Relaxed point defects in Ag2CdSiSeS3 (Cm)

Each is one defect in a periodic cell, named by the atoms that it adds and removes. Nearby atoms may have rearranged, and its site needn't be the most stable one. Unless it was free, the lattice is the bulk crystal's, which may come from another functional.

Ag in place of one Se atom (Ag13Cd6S18Se5Si6, charge +1), relaxed in r2SCAN:
48
Lattice="7.9565 -3.9381 -5.8395 -8.0529 3.9381 -5.8557 8.0047 7.8762 0.0081" pbc="T T T"
S 1.87 2.209 -10.171
S 5.833 6.166 -10.2
Cd 1.93 0.006 -8.894
Si 1.81 3.91 -8.868
Cd 5.773 3.948 -8.884
Si 5.865 7.871 -8.909
S 8.056 4.049 -7.65
S 4.143 -0.004 -7.609
S 0.047 3.825 -7.643
S 4.162 7.884 -7.6
Se 7.637 0.015 -7.436
Se -4.416 3.949 -7.424
Se 3.57 3.942 -7.416
Se 11.58 3.916 -7.425
Se -0.388 7.878 -7.43
Ag 7.634 7.874 -7.211
Ag 7.945 -2.139 -5.854
Ag 3.974 -1.823 -5.886
Ag 4.059 1.812 -5.866
Ag 7.974 2.215 -5.924
Ag -0.057 5.67 -5.931
Ag 3.954 9.687 -5.853
Ag 11.88 1.753 -5.846
Ag -4.026 6.081 -5.839
Ag 3.917 6.103 -5.841
Ag -0.075 10.03 -5.845
Ag 0.062 2.365 -5.674
Ag 8.051 5.501 -5.674
S 5.924 -2.226 -4.336
S 2.006 1.691 -4.329
S 9.883 1.692 -4.29
S -2.068 2.215 -4.329
S 5.99 2.227 -4.315
S -2.045 5.651 -4.33
S 5.919 5.654 -4.33
S 1.878 6.196 -4.327
S 9.986 6.161 -4.296
S 1.915 9.617 -4.327
Si 1.868 -0.001 -3.011
Cd 5.829 -0.003 -3.034
Si -2.093 3.944 -3.042
Si 5.898 3.935 -3.029
Cd 9.926 3.913 -2.955
Cd 1.913 3.956 -3.02
Si 1.862 7.904 -3.039
Cd 5.871 7.867 -2.986
S 0.133 0.003 -1.784
S 4.165 3.921 -1.782

Ag in place of one Se atom (Ag13Cd6S18Se5Si6, charge +3), loosely relaxed in r2SCAN:
48
Lattice="7.9565 -3.9381 -5.8395 -8.0529 3.9381 -5.8557 8.0047 7.8762 0.0081" pbc="T T T"
S 5.858 6.138 -10.325
S 1.865 2.213 -10.186
Si 5.389 7.885 -9.369
Cd 2.432 0.025 -9.15
Si 1.807 3.894 -8.851
Cd 5.775 3.881 -8.889
Si 9.8 4.019 -8.861
S 0.04 3.673 -7.651
S 8.015 4.284 -7.679
S 4.206 7.858 -7.657
S 4.282 0.025 -7.497
Se -4.363 3.976 -7.454
Se 7.751 0.147 -7.412
Se 3.589 3.941 -7.429
Se 11.481 3.902 -7.317
Se -0.462 7.794 -7.326
Ag 6.206 7.754 -6.065
Ag 8.087 -2.028 -6.018
Ag 8.004 2.426 -5.997
Ag -0.093 5.487 -5.967
Ag 4.002 -1.825 -5.85
Ag 0.039 9.96 -5.919
Ag 11.782 1.634 -5.849
Ag 4.04 1.878 -5.799
Ag -3.987 1.953 -5.847
Ag -4.028 6.091 -5.833
Ag 3.82 5.896 -5.704
Ag -0.04 2.283 -5.647
Ag 8.023 5.528 -5.571
S 6.074 -2.189 -4.383
S 1.98 1.642 -4.357
S 6.045 2.301 -4.362
S 1.951 9.644 -4.353
S 9.847 1.688 -4.256
S -2.04 5.608 -4.335
S 1.777 6.258 -4.316
S -2.055 2.153 -4.191
S 5.919 5.752 -4.222
S 10.044 6.098 -4.244
Cd 1.933 3.946 -3.117
Si 1.894 -0.023 -3.016
Cd 5.865 0.119 -3.043
Si 5.894 3.93 -2.996
Cd 9.729 3.891 -2.958
Si -1.991 3.969 -2.969
Cd 5.836 7.884 -2.706
S 4.132 3.893 -1.821
S 0.189 -0.019 -1.746

Ag in place of one Se atom (Ag13Cd6S18Se5Si6, charge -1), loosely relaxed in r2SCAN:
48
Lattice="7.9565 -3.9381 -5.8395 -8.0529 3.9381 -5.8557 8.0047 7.8762 0.0081" pbc="T T T"
S 5.527 6.165 -10.3
S 1.91 2.158 -10.166
Si 1.751 3.846 -8.866
Cd 5.812 4.032 -8.88
Si 5.494 7.851 -8.909
Cd 1.948 -0.025 -8.644
S 4.308 0.048 -7.627
S 8.091 4.237 -7.588
S 3.761 7.839 -7.62
Ag 7.418 8.031 -7.65
S 0.102 3.597 -7.516
Se 11.58 3.924 -7.516
Se 7.694 -0.033 -7.355
Se 3.563 3.961 -7.434
Se -4.369 3.878 -7.268
Se -0.582 7.945 -7.265
Ag 9.025 6.413 -6.368
Ag 1.245 1.421 -6.322
Ag 7.689 2.285 -6.078
Ag -0.115 5.607 -6.073
Ag 3.806 -1.799 -5.967
Ag 11.55 1.796 -5.893
Ag 4.089 1.86 -5.821
Ag -3.94 6.061 -5.769
Ag 4.001 6.138 -5.766
Ag 4.14 9.55 -5.76
Ag 7.856 -2.209 -5.655
Ag -0.181 10.154 -5.622
S 5.663 -2.214 -4.396
S -1.826 2.226 -4.376
S 1.813 6.24 -4.362
S 1.957 9.658 -4.364
S 9.635 1.623 -4.271
S 6.006 5.619 -4.339
S -1.935 5.677 -4.274
S 5.979 2.201 -4.182
S 2.097 1.731 -4.065
S 9.903 6.116 -4.09
Si -1.968 3.9 -3.058
Cd 5.944 7.878 -3.063
Si 1.81 7.957 -3.083
Si 5.81 3.987 -2.985
Cd 1.875 4.083 -2.977
Cd 5.869 -0.105 -2.932
Si 1.914 -0.024 -2.862
Cd 9.586 3.812 -2.903
S 0.137 0.012 -1.673
S 4.082 3.905 -1.739

Ag in place of one Se atom (Ag13Cd6S18Se5Si6, charge +2, atomic moments summing to 0.7 μB), loosely relaxed in r2SCAN:
48
Lattice="7.9565 -3.9381 -5.8395 -8.0529 3.9381 -5.8557 8.0047 7.8762 0.0081" pbc="T T T"
S 1.842 2.209 -10.175
S 5.816 6.157 -10.184
Cd 2.373 0.002 -9.148
Si 5.629 7.866 -8.956
Cd 5.735 3.894 -8.881
Si 1.8 3.895 -8.842
S 8.034 4.147 -7.692
S 3.917 7.877 -7.688
S 0.033 3.758 -7.63
S 4.264 0.003 -7.521
Se 7.726 0.058 -7.409
Se -4.422 3.923 -7.394
Se 11.526 3.934 -7.357
Se 3.554 3.963 -7.392
Se -0.47 7.86 -7.344
Ag 6.721 7.816 -6.683
Ag 7.938 2.321 -5.975
Ag 7.908 -2.095 -5.865
Ag -0.017 5.606 -5.941
Ag 4.116 9.613 -5.867
Ag 3.962 -1.819 -5.812
Ag 11.833 1.737 -5.805
Ag 4.017 1.864 -5.82
Ag -4.026 6.065 -5.828
Ag 4.034 6.176 -5.829
Ag -0.08 10.021 -5.806
Ag 0.031 2.27 -5.708
Ag 8.002 5.514 -5.684
S 1.956 9.612 -4.372
S 5.942 -2.213 -4.28
S 1.984 1.674 -4.308
S 9.823 1.662 -4.29
S 5.992 2.26 -4.307
S -2.02 5.618 -4.328
S 5.937 5.705 -4.254
S 1.901 6.226 -4.341
S 9.956 6.17 -4.287
S -2.02 2.168 -4.242
Cd 9.671 3.912 -3.052
Cd 1.942 3.967 -3.076
Si 1.856 -0.004 -2.979
Cd 5.814 0.062 -2.997
Si -2.004 3.949 -2.993
Si 5.862 3.935 -2.986
Si 1.869 7.923 -3.04
Cd 5.856 7.868 -2.819
S 4.128 3.928 -1.761
S 0.145 -0.007 -1.719

Cd in place of one S atom (Ag12Cd7S17Se6Si6, charge +2), loosely relaxed in r2SCAN:
48
Lattice="7.9565 -3.9381 -5.8395 -8.0529 3.9381 -5.8557 8.0047 7.8762 0.0081" pbc="T T T"
S 1.934 2.323 -10.342
S 5.925 6.165 -10.14
Cd 1.135 0.188 -9.363
Cd 5.941 3.863 -8.971
Si 1.848 3.962 -8.949
Si 5.747 7.832 -8.803
Cd 3.772 -1.15 -8.148
S 0.158 3.96 -7.674
Se 3.694 3.749 -7.6
S 8.149 3.902 -7.641
S 4.031 7.785 -7.563
Se 11.737 3.985 -7.518
Se 7.49 0.026 -7.387
Se -4.383 3.881 -7.409
Se 7.536 7.801 -7.376
Se -0.428 7.973 -7.314
Ag 0.217 2.107 -6.052
Ag 3.944 5.793 -5.959
Ag -3.926 6.047 -5.953
Ag 7.854 5.615 -5.855
Ag 0.096 5.765 -5.918
Ag 4.133 9.627 -5.855
Ag 7.896 -2.124 -5.841
Ag 12.035 1.806 -5.797
Ag 8.022 2.143 -5.823
Ag 0.059 10.142 -5.728
Ag 3.9 2.39 -5.441
Ag 11.8 5.543 -5.445
S -1.819 2.181 -4.491
S -1.982 5.595 -4.439
S 9.992 1.782 -4.305
S 5.878 5.625 -4.32
S 2 6.144 -4.31
S 9.775 6.187 -4.273
S 2.087 9.631 -4.267
S 5.936 -2.247 -4.23
S 1.885 1.736 -4.221
S 6.028 2.256 -4.229
Si -2.067 3.884 -3.178
Cd 6.097 7.857 -3.156
Si 1.898 0.007 -2.973
Cd 5.895 0.024 -2.958
Si 5.891 3.976 -2.951
Si 1.888 7.838 -3.049
Cd 1.824 3.963 -2.887
Cd 9.816 3.961 -2.917
S 0.173 0.011 -1.714
S 4.135 4 -1.737

Cd in place of one S atom (Ag12Cd7S17Se6Si6, charge -2), relaxed in r2SCAN:
48
Lattice="7.9565 -3.9381 -5.8395 -8.0529 3.9381 -5.8557 8.0047 7.8762 0.0081" pbc="T T T"
Cd 1.979 2.51 -10.844
S 5.933 6.212 -10.046
Cd 1.573 0.122 -9.379
Si 5.53 0.102 -8.867
Si 1.93 4.098 -8.86
Si 5.849 7.945 -8.761
Cd 5.855 4.025 -8.679
S 3.694 0.145 -7.796
Se -4.357 3.704 -7.579
S 0.153 4.113 -7.569
S 8.124 3.825 -7.49
Se -0.2 7.813 -7.518
S 4.124 7.812 -7.525
Se -0.366 0.174 -7.377
Se 11.665 3.989 -7.45
Se 7.099 -0.18 -7.284
Se 3.634 4.122 -7.283
Ag -3.59 5.877 -6.391
Ag 4.074 -1.621 -6.027
Ag 8.045 5.828 -6.035
Ag 8.159 1.81 -5.917
Ag 3.919 1.862 -5.862
Ag -0.16 9.903 -5.936
Ag 12.053 1.884 -5.841
Ag 0.067 2.344 -5.751
Ag 3.82 9.515 -5.724
Ag 7.964 -3.025 -5.566
Ag -0.027 5.752 -5.613
Ag 3.786 6.094 -5.499
S 10.011 6.269 -4.504
S 6.014 2.291 -4.4
S -2.176 2.403 -4.423
S 6.082 5.709 -4.427
S 5.907 -2.214 -4.298
S 10.038 1.961 -4.265
S -2.256 5.8 -4.281
S 1.795 9.359 -4.29
S 1.981 1.878 -4.152
S 1.861 5.835 -3.943
Si 1.897 0.02 -3.15
Cd 5.831 7.994 -3.194
Cd 6.024 0.088 -3.056
Si 6.071 4.018 -3.11
Cd 10.053 4.172 -3.065
Si 1.852 7.698 -2.981
S 8.111 7.763 -2
Cd 1.819 3.209 -1.81
S 4.423 4.092 -1.823

Cd in place of one S atom (Ag12Cd7S17Se6Si6, charge -1, atomic moments summing to 0.5 μB), relaxed in r2SCAN:
48
Lattice="7.9565 -3.9381 -5.8395 -8.0529 3.9381 -5.8557 8.0047 7.8762 0.0081" pbc="T T T"
Cd 2.073 2.499 -10.801
S 5.896 6.201 -10.084
Cd 1.646 0.054 -9.399
Si 1.917 4.149 -8.869
Si 5.681 0.035 -8.825
Si 5.846 7.927 -8.791
Cd 5.85 4.054 -8.672
S 3.834 0.037 -7.78
Se -4.371 3.709 -7.551
S 0.146 4.087 -7.583
S 8.114 3.839 -7.479
Se -0.321 7.836 -7.468
S 4.119 7.87 -7.548
Se 11.64 3.963 -7.416
Se 7.671 7.964 -7.434
Se 7.329 -0.232 -7.253
Se 3.623 4.118 -7.291
Ag -3.502 5.764 -6.262
Ag 3.901 1.806 -5.965
Ag 4.061 -1.66 -5.932
Ag 0.071 2.24 -5.86
Ag 7.957 5.812 -5.939
Ag -0.156 9.957 -5.916
Ag 11.957 1.85 -5.799
Ag 8.033 1.883 -5.829
Ag -0.094 5.755 -5.694
Ag 3.924 9.523 -5.665
Ag 8.025 -2.949 -5.563
Ag 3.835 6.157 -5.61
S 9.972 6.275 -4.471
S -2.061 2.346 -4.382
S 5.91 2.266 -4.358
S 5.949 -2.218 -4.309
S 5.989 5.68 -4.338
S 1.821 9.337 -4.33
S 1.995 1.836 -4.242
S 9.969 2.018 -4.237
S -2.158 5.761 -4.192
S 1.862 5.918 -4.063
Si 1.895 0.039 -3.123
Si 5.951 3.971 -3.058
Cd 5.829 7.965 -3.119
Cd 5.999 0.058 -3.028
Cd 9.969 4.209 -2.998
Si 1.846 7.736 -2.948
Cd 1.811 3.774 -2.495
S 8.124 7.79 -1.959
S 4.292 3.962 -1.701

Cd in place of one Se atom (Ag12Cd7S18Se5Si6, charge +2), relaxed in r2SCAN:
48
Lattice="7.9565 -3.9381 -5.8395 -8.0529 3.9381 -5.8557 8.0047 7.8762 0.0081" pbc="T T T"
S 1.837 2.219 -10.195
S 5.787 6.143 -10.213
Cd 2.315 0.014 -9.109
Si 5.643 7.868 -9.021
Si 1.801 3.905 -8.857
Cd 5.751 3.904 -8.864
S 8.041 4.102 -7.656
S 0.031 3.777 -7.643
S 4.113 7.878 -7.572
S 4.249 0.014 -7.546
Se 7.702 0.037 -7.426
Se 3.554 3.935 -7.403
Se 11.572 3.915 -7.417
Se -4.425 3.953 -7.405
Se -0.414 7.873 -7.39
Cd 7.7 7.859 -7.278
Ag -0.055 5.63 -5.954
Ag 7.917 -2.132 -5.878
Ag 3.93 -1.834 -5.889
Ag 11.812 1.723 -5.864
Ag 7.989 2.266 -5.942
Ag -0.108 10.042 -5.854
Ag 4.078 1.851 -5.826
Ag -4.019 6.078 -5.82
Ag 3.9 6.07 -5.809
Ag 3.96 9.722 -5.831
Ag 0.068 2.351 -5.651
Ag 8.057 5.489 -5.634
S 5.902 -2.206 -4.332
S 2.015 1.677 -4.326
S 9.865 1.69 -4.273
S -2.057 2.214 -4.309
S 6.024 2.238 -4.313
S -2.025 5.64 -4.332
S 5.916 5.656 -4.321
S 9.995 6.146 -4.268
S 1.855 6.214 -4.328
S 1.885 9.62 -4.347
Si 1.863 -0.003 -2.998
Cd 5.808 0.047 -3.009
Si -2.018 3.947 -3.025
Si 5.898 3.936 -3.019
Cd 1.944 3.96 -3.042
Si 1.859 7.912 -3.032
Cd 5.865 7.862 -2.975
Cd 9.856 3.904 -2.938
S 0.124 0.004 -1.783
S 4.165 3.902 -1.779

Cd in place of one Se atom (Ag12Cd7S18Se5Si6, charge -2), loosely relaxed in r2SCAN:
48
Lattice="7.9565 -3.9381 -5.8395 -8.0529 3.9381 -5.8557 8.0047 7.8762 0.0081" pbc="T T T"
S 1.846 2.171 -10.165
S 5.707 6.179 -10.235
Si 1.765 3.864 -8.868
Si 5.617 7.866 -8.853
Si 5.91 0.201 -8.823
Cd 1.637 0.002 -8.652
Cd -2.225 3.721 -8.675
Cd 5.847 4.16 -8.698
S 3.701 7.851 -7.768
Se 11.784 3.953 -7.68
S 4.171 0.108 -7.643
S 0.118 3.644 -7.49
S 8.195 4.238 -7.487
Se 3.531 4.025 -7.381
Se 7.635 0.1 -7.294
Se -0.59 7.824 -7.282
Se -4.45 3.796 -7.216
Cd 6.624 7.866 -6.485
Ag 0.965 1.417 -6.39
Ag 8.971 6.493 -6.413
Ag 3.867 -1.854 -6.011
Ag 11.76 1.964 -5.928
Ag 7.702 2.343 -5.883
Ag -0.107 5.588 -5.915
Ag 7.858 -2.19 -5.833
Ag 3.94 1.844 -5.832
Ag -0.115 10.102 -5.79
Ag -3.962 5.95 -5.717
Ag 4.016 6.304 -5.746
Ag 4.163 9.359 -5.664
S 5.78 -2.235 -4.361
S -1.847 2.605 -4.39
S 1.938 9.633 -4.365
S 9.75 1.619 -4.324
S 5.921 5.294 -4.333
S 1.841 6.208 -4.292
S -1.978 5.929 -4.17
S 9.98 6.136 -4.156
S 2.015 1.734 -4.099
S 5.871 1.976 -4.127
Cd 6.168 7.889 -3.683
Cd 9.51 3.839 -3.02
Si 1.885 7.955 -3.038
Si 1.902 -0.025 -2.892
Si 5.733 3.754 -2.931
Cd 1.844 4.029 -2.913
S 0.058 -0.011 -1.814
S 4.04 3.835 -1.635

Cd in place of one Se atom (Ag12Cd7S18Se5Si6, charge -1, atomic moments summing to 0.5 μB), loosely relaxed in r2SCAN:
48
Lattice="7.9565 -3.9381 -5.8395 -8.0529 3.9381 -5.8557 8.0047 7.8762 0.0081" pbc="T T T"
S 1.879 2.169 -10.163
S 5.704 6.171 -10.203
Si 1.758 3.864 -8.87
Si 5.552 7.871 -8.855
Cd 5.822 4.025 -8.788
Cd 1.671 0.003 -8.678
S 4.175 0.047 -7.659
S 3.679 7.841 -7.72
S 0.101 3.64 -7.515
Se 11.65 3.941 -7.519
S 8.139 4.236 -7.543
Se 3.543 4.014 -7.407
Se 7.636 0.039 -7.329
Se -4.411 3.83 -7.266
Se -0.602 7.869 -7.273
Cd 6.735 7.928 -6.608
Ag 1.05 1.428 -6.4
Ag 8.996 6.476 -6.436
Ag 7.728 2.317 -5.969
Ag -0.069 5.594 -5.962
Ag 3.842 -1.78 -5.921
Ag 3.959 1.836 -5.869
Ag 7.878 -2.178 -5.76
Ag 11.753 1.844 -5.843
Ag -3.973 5.999 -5.776
Ag 4.075 6.296 -5.753
Ag 4.173 9.424 -5.748
Ag -0.1 10.1 -5.728
S -1.848 2.337 -4.357
S 1.974 9.642 -4.355
S 5.767 -2.226 -4.338
S 9.711 1.619 -4.32
S 5.995 5.518 -4.314
S 1.864 6.225 -4.324
S 5.891 2.138 -4.198
S -1.975 5.746 -4.246
S 2.03 1.728 -4.109
S 9.917 6.128 -4.144
Cd 5.946 7.882 -3.208
Si 1.85 7.954 -3.052
Cd 9.496 3.828 -3.005
Si 5.757 3.891 -2.958
Si -2.047 3.989 -3.008
Cd 1.833 4.038 -2.959
Cd 5.844 -0.098 -2.899
Si 1.896 -0.023 -2.892
S 0.106 -0.002 -1.727
S 4.041 3.892 -1.697

Cd in place of one Se atom (Ag12Cd7S18Se5Si6, charge -3, atomic moments summing to 0.5 μB), loosely relaxed in r2SCAN:
48
Lattice="7.9565 -3.9381 -5.8395 -8.0529 3.9381 -5.8557 8.0047 7.8762 0.0081" pbc="T T T"
S 5.726 6.173 -10.264
S 1.825 2.16 -10.164
Si 5.938 0.238 -8.865
Si 1.74 3.852 -8.856
Si 5.6 7.862 -8.886
Cd 1.627 0.024 -8.609
Cd -2.266 3.664 -8.584
Cd 5.875 4.251 -8.567
S 3.675 7.86 -7.851
S 4.189 0.107 -7.687
Se 11.819 3.937 -7.681
S 0.093 3.647 -7.474
Se 3.503 4.034 -7.361
S 8.257 4.224 -7.448
Se 7.64 0.119 -7.304
Se -0.563 7.8 -7.289
Se -4.516 3.785 -7.168
Cd 6.613 7.831 -6.53
Ag 8.976 6.502 -6.379
Ag 0.933 1.425 -6.338
Ag 3.9 -1.835 -6.038
Ag 7.853 -2.196 -5.872
Ag 3.955 1.837 -5.856
Ag 11.767 1.939 -5.919
Ag -0.123 5.583 -5.872
Ag 7.677 2.336 -5.844
Ag 4.051 6.338 -5.768
Ag -0.087 10.107 -5.812
Ag -3.952 5.951 -5.693
Ag 4.18 9.304 -5.663
S -1.788 2.678 -4.453
S 5.789 -2.224 -4.374
S 5.981 5.22 -4.367
S 1.954 9.635 -4.352
S 9.744 1.588 -4.342
S 1.873 6.208 -4.301
S 2.037 1.747 -4.079
S 5.846 1.907 -4.094
S -1.982 6.019 -4.13
S 10.007 6.166 -4.147
Cd 6.018 7.895 -3.732
Cd 9.483 3.842 -3.093
Si 1.913 7.948 -3.035
Si 1.857 -0.008 -2.875
Si 5.759 3.719 -2.943
Cd 1.86 4.044 -2.899
S 7.978 7.86 -1.855
S 4.065 3.824 -1.641

Cd in place of one Ag atom (Ag11Cd7S18Se6Si6, charge +1), loosely relaxed in r2SCAN:
48
Lattice="7.9565 -3.9381 -5.8395 -8.0529 3.9381 -5.8557 8.0047 7.8762 0.0081" pbc="T T T"
S 1.885 2.194 -10.174
S 5.908 6.169 -10.178
Si 1.811 3.946 -8.878
Cd 5.845 3.941 -8.856
Si 5.862 7.856 -8.876
Cd 1.873 -0.063 -8.821
S 4.124 0.006 -7.589
S 0.093 3.922 -7.626
S 8.102 3.94 -7.62
S 4.131 7.88 -7.638
Se 3.594 3.93 -7.455
Se 7.646 0.075 -7.439
Se -4.405 3.922 -7.413
Se 11.594 3.939 -7.398
Se -0.377 7.85 -7.446
Se 7.628 7.884 -7.434
Cd 7.943 -2.025 -5.895
Ag -0.025 5.722 -5.852
Ag 7.965 5.736 -5.854
Ag 3.982 6.072 -5.87
Ag 3.914 -1.794 -5.835
Ag 3.942 1.828 -5.84
Ag 11.981 1.8 -5.841
Ag -0.035 2.135 -5.848
Ag 7.972 2.216 -5.794
Ag -3.997 6.055 -5.849
Ag 3.989 9.642 -5.842
Ag -0.016 9.938 -5.846
S 5.933 -2.209 -4.324
S 1.922 1.719 -4.293
S 9.948 1.696 -4.322
S -2.052 2.206 -4.299
S 5.922 2.238 -4.32
S -2.045 5.631 -4.306
S 5.943 5.65 -4.31
S 1.95 6.168 -4.328
S 9.912 6.18 -4.28
S 1.959 9.571 -4.321
Si 1.89 0.014 -3.011
Cd 5.88 0.052 -2.976
Si -2.138 3.918 -3.035
Si 5.891 3.942 -3.019
Cd 9.913 3.927 -3.001
Cd 1.968 3.96 -3.029
Si 1.879 7.867 -3.025
Cd 5.847 7.851 -2.996
S 0.139 -0.011 -1.729
S 4.18 3.93 -1.743

Cd in place of one Si atom (Ag12Cd7S18Se6Si5, charge -2), loosely relaxed in r2SCAN:
48
Lattice="7.9565 -3.9381 -5.8395 -8.0529 3.9381 -5.8557 8.0047 7.8762 0.0081" pbc="T T T"
S 5.863 6.208 -10.215
S 1.92 2.188 -10.091
Cd 5.868 3.949 -8.965
Si 1.882 3.917 -8.853
Si 5.806 7.878 -8.896
Cd 1.856 -0.026 -8.712
S 4.064 7.844 -7.677
S 0.147 3.933 -7.609
S 8.113 3.957 -7.629
Se 7.547 7.832 -7.453
Se -0.375 7.915 -7.468
Se -4.419 3.938 -7.429
Se 11.637 3.92 -7.448
Se 3.67 3.958 -7.433
S 3.867 0 -7.327
Se 7.817 0.013 -7.181
Ag 11.941 1.788 -5.87
Ag 0.042 2.096 -5.901
Ag 7.995 5.73 -5.854
Ag 0.051 5.758 -5.896
Ag -4.108 6.13 -5.904
Ag 3.954 6.088 -5.861
Ag 3.891 9.625 -5.898
Ag 8.012 -2.164 -5.791
Ag 3.956 -1.889 -5.768
Ag 8.007 2.203 -5.809
Ag -0.02 10.014 -5.832
Ag 3.952 1.879 -5.749
S -2.057 1.954 -4.581
S -2.041 5.918 -4.585
S 5.947 5.612 -4.361
S 5.948 -2.208 -4.292
S 9.984 1.695 -4.276
S 5.975 2.211 -4.289
S 1.97 6.17 -4.305
S 9.899 6.188 -4.273
S 1.923 9.599 -4.298
S 1.916 1.749 -4.241
Cd 5.903 7.867 -3.108
Si 1.843 0.024 -2.996
Cd 5.904 0 -2.957
Cd -2.134 3.936 -3.046
Si 5.906 3.94 -3.044
Cd 9.877 3.941 -3.033
Si 1.89 7.882 -3.027
Cd 1.861 3.975 -2.9
S 4.183 3.972 -1.821
S 0.119 -0.011 -1.748

Cd in place of one Si atom (Ag12Cd7S18Se6Si5, charge -1, atomic moments summing to 0.8 μB), loosely relaxed in r2SCAN:
48
Lattice="7.9565 -3.9381 -5.8395 -8.0529 3.9381 -5.8557 8.0047 7.8762 0.0081" pbc="T T T"
S 5.873 6.203 -10.222
S 1.933 2.189 -10.106
Cd 5.87 3.963 -8.958
Si 1.876 3.919 -8.855
Si 5.813 7.87 -8.897
Cd 1.85 -0.025 -8.726
S 4.074 7.829 -7.671
S 0.146 3.933 -7.602
S 8.112 3.937 -7.628
Se 11.64 3.932 -7.451
Se -0.375 7.931 -7.47
Se -4.412 3.94 -7.43
Se 3.669 3.944 -7.439
Se 7.557 7.821 -7.45
S 3.869 -0.002 -7.325
Se 7.815 0.009 -7.173
Ag 11.944 1.805 -5.865
Ag 0.034 2.085 -5.896
Ag 7.974 5.708 -5.852
Ag 0.037 5.782 -5.904
Ag -4.098 6.127 -5.902
Ag 3.938 6.074 -5.854
Ag 3.891 9.62 -5.906
Ag 8.027 -2.169 -5.779
Ag 3.953 -1.881 -5.765
Ag 8.003 2.194 -5.798
Ag -0.011 10.03 -5.827
Ag 3.949 1.875 -5.749
S -2.066 1.958 -4.582
S -2.04 5.921 -4.578
S 5.937 5.616 -4.365
S 5.949 -2.213 -4.296
S 9.98 1.698 -4.281
S 1.906 1.755 -4.251
S 5.965 2.213 -4.29
S 1.949 6.162 -4.306
S 9.894 6.191 -4.28
S 1.937 9.599 -4.302
Cd 5.91 7.862 -3.105
Si 1.849 0.026 -3
Cd 5.908 -0.003 -2.959
Cd -2.133 3.936 -3.049
Si 5.904 3.946 -3.045
Cd 9.885 3.945 -3.026
Si 1.889 7.881 -3.029
Cd 1.873 3.975 -2.901
S 4.186 3.98 -1.808
S 0.122 0.006 -1.747

Si in place of one S atom (Ag12Cd6S17Se6Si7, charge -2), relaxed in r2SCAN:
48
Lattice="7.9565 -3.9381 -5.8395 -8.0529 3.9381 -5.8557 8.0047 7.8762 0.0081" pbc="T T T"
S 1.818 2.3 -10.242
S 5.803 6.111 -10.095
Si 1.796 3.981 -8.95
Cd 2.009 -0.014 -8.784
Cd 5.779 3.81 -8.847
Si 5.829 7.83 -8.813
S 0.049 3.938 -7.72
S 8.079 3.932 -7.662
Se 7.714 0.023 -7.49
Se 3.528 3.941 -7.456
Se 11.557 3.964 -7.458
Se 7.637 7.815 -7.46
S 4.112 7.904 -7.547
Si 4.083 0.005 -7.447
Se -4.419 3.938 -7.422
Se -0.367 7.909 -7.372
Ag 0.065 2.116 -5.972
Ag 7.876 -2.061 -5.884
Ag 11.936 1.885 -5.886
Ag 7.935 2.116 -5.896
Ag 0.058 5.677 -5.924
Ag 4.032 6.016 -5.873
Ag 4.001 -1.691 -5.782
Ag 4.046 1.713 -5.795
Ag 7.974 5.721 -5.843
Ag -4.024 6.049 -5.763
Ag -0.154 10.06 -5.795
Ag 4.005 9.708 -5.741
S -1.931 2.254 -4.411
S -1.957 5.629 -4.408
S 1.871 9.512 -4.397
S 5.923 -2.303 -4.272
S 1.94 1.706 -4.278
S 9.913 1.796 -4.33
S 5.969 2.301 -4.274
S 5.963 5.701 -4.252
S 1.98 6.103 -4.343
S 9.917 6.147 -4.248
Cd 5.805 -0.004 -3.096
Si 1.851 7.837 -3.088
Si 1.844 0.001 -2.998
Si -2.146 3.943 -3.011
Cd 1.988 3.925 -2.965
Si 5.929 3.982 -2.972
Cd 5.85 8.01 -3.009
Cd 9.921 3.945 -2.927
S 0.111 0.004 -1.75
S 4.218 3.922 -1.706

Si in place of one S atom (Ag12Cd6S17Se6Si7, charge -1, atomic moments summing to 0.5 μB), relaxed in r2SCAN:
48
Lattice="7.9565 -3.9381 -5.8395 -8.0529 3.9381 -5.8557 8.0047 7.8762 0.0081" pbc="T T T"
S 1.788 2.289 -10.291
S 5.772 6.132 -10.112
Cd 1.882 0.005 -8.901
Si 1.834 3.923 -8.937
Cd 5.855 3.864 -8.864
Si 5.794 7.837 -8.814
S 0.12 3.945 -7.66
Si 4.012 0.015 -7.63
S 8.122 3.929 -7.629
Se 7.672 0.045 -7.476
Se 3.599 3.731 -7.46
Se 7.613 7.814 -7.467
S 4.095 7.863 -7.522
Se -4.415 3.937 -7.406
Se 11.606 4.148 -7.436
Se -0.377 7.898 -7.394
Ag 11.923 1.983 -5.969
Ag 0.077 2.084 -5.959
Ag 4.004 5.873 -5.967
Ag 7.797 -2.065 -5.893
Ag 0.144 5.726 -5.884
Ag 7.983 2.129 -5.836
Ag 7.949 5.723 -5.832
Ag -4.019 6.048 -5.772
Ag 3.995 9.708 -5.76
Ag -0.198 10.042 -5.813
Ag 3.962 -1.45 -5.72
Ag 4.011 1.456 -5.7
S -1.937 2.237 -4.415
S -1.934 5.656 -4.431
S 1.85 9.529 -4.426
S 9.978 1.753 -4.292
S 5.969 2.272 -4.272
S 5.924 5.676 -4.279
S 2.05 6.14 -4.285
S 5.888 -2.268 -4.247
S 1.925 1.721 -4.24
S 9.891 6.151 -4.232
Si -2.089 3.956 -3.092
Si 1.885 7.896 -3.067
Si 1.843 0.001 -2.974
Cd 5.87 0.005 -3.002
Si 5.91 3.97 -2.982
Cd 5.879 7.952 -3.03
Cd 1.974 3.948 -2.934
Cd 9.92 3.93 -2.927
S 0.108 0.006 -1.734
S 4.212 3.945 -1.69
